Relaxed crystal structures

Na2AuBi (Cmcm), relaxed in r2SCAN+rVV10:
{"group": "Cmcm", "cell": {"a": 9.346, "b": 7.631, "c": 5.852}, "sites": [["Na", "8g", 0.1796, 0.6739, 0.25], ["Au", "4a", 0, 0, 0], ["Bi", "4c", 0, 0.3082, 0.25]]}

Na2HgPb (Cmcm), relaxed in r2SCAN+rVV10:
{"group": "Cmcm", "cell": {"a": 9.574, "b": 7.822, "c": 5.963}, "sites": [["Na", "8g", 0.1842, 0.6665, 0.25], ["Hg", "4a", 0, 0, 0], ["Pb", "4c", 0, 0.3226, 0.25]]}

NaAg2Bi (P6/mmm), relaxed in r2SCAN:
{"group": "P6/mmm", "cell": {"a": 5.043, "c": 6.138}, "sites": [["Na", "1a", 0, 0, 0], ["Ag", "2d", "1/3", "2/3", 0.5], ["Bi", "1b", 0, 0, 0.5]]}

KNaAgBi (P21/c), relaxed in r2SCAN+rVV10:
{"group": "P2_1/c", "cell": {"a": 5.994, "b": 10.219, "c": 8.791, "beta": 119.59}, "sites": [["Bi", "4e", 0.0875, 0.1264, 0.2912], ["Ag", "4e", 0.0588, 0.1275, 0.9556], ["Na", "4e", 0.7555, 0.1502, 0.522], ["K", "4e", 0.4368, 0.089, 0.7701]]}

NaAu2Bi (P6/mmm), relaxed in r2SCAN+rVV10:
{"group": "P6/mmm", "cell": {"a": 4.999, "c": 6.106}, "sites": [["Na", "1a", 0, 0, 0], ["Au", "2d", "1/3", "2/3", 0.5], ["Bi", "1b", 0, 0, 0.5]]}

NaLiAgBi (Pbam), relaxed in r2SCAN+rVV10:
{"group": "Pbam", "cell": {"a": 9.937, "b": 8.512, "c": 5.684}, "sites": [["Bi", "4g", 0.1261, 0.2644, 0], ["Ag", "4g", 0.1245, 0.9262, 0], ["Li", "4g", 0.1271, 0.5949, 0], ["Na", "4h", 0.1755, 0.115, 0.5]]}

Na2LiAg3Bi2 (P6/mmm), relaxed in r2SCAN+rVV10:
{"group": "P6/mmm", "cell": {"a": 9.983, "c": 6.085}, "sites": [["Bi", "1a", 0, 0, 0], ["Bi", "3f", 0.5, 0, 0], ["Ag", "6l", 0.1673, 0.3346, 0], ["Li", "2c", "1/3", "2/3", 0], ["Na", "1b", 0, 0, 0.5], ["Na", "3g", 0.5, 0, 0.5]]}

KNa2Au3Bi2 (R-3m), relaxed in r2SCAN+rVV10:
{"group": "R-3m", "cell": {"a": 5.801, "c": 21.888}, "sites": [["Au", "9e", 0.5, 0, 0], ["Bi", "6c", 0, 0, 0.2308], ["Na", "6c", 0, 0, 0.0728], ["K", "3b", 0, 0, 0.5]]}

Na3AuHg2Pb2 (C2/m), relaxed in r2SCAN:
{"group": "C2/m", "cell": {"a": 10.214, "b": 5.746, "c": 7.95, "beta": 114.13}, "sites": [["Au", "2b", 0, 0.5, 0], ["Hg", "4e", 0.25, 0.25, 0], ["Pb", "4i", 0.2425, 0, 0.6504], ["Na", "4i", 0.0576, 0, 0.2247], ["Na", "2d", 0, 0.5, 0.5]]}

NaAuIn2 (Cmcm), relaxed in r2SCAN+rVV10:
{"group": "Cmcm", "cell": {"a": 4.461, "b": 10.308, "c": 7.893}, "sites": [["Na", "4c", 0, 0.4308, 0.25], ["Au", "4c", 0, 0.7168, 0.25], ["In", "8f", 0, 0.1395, 0.0523]]}
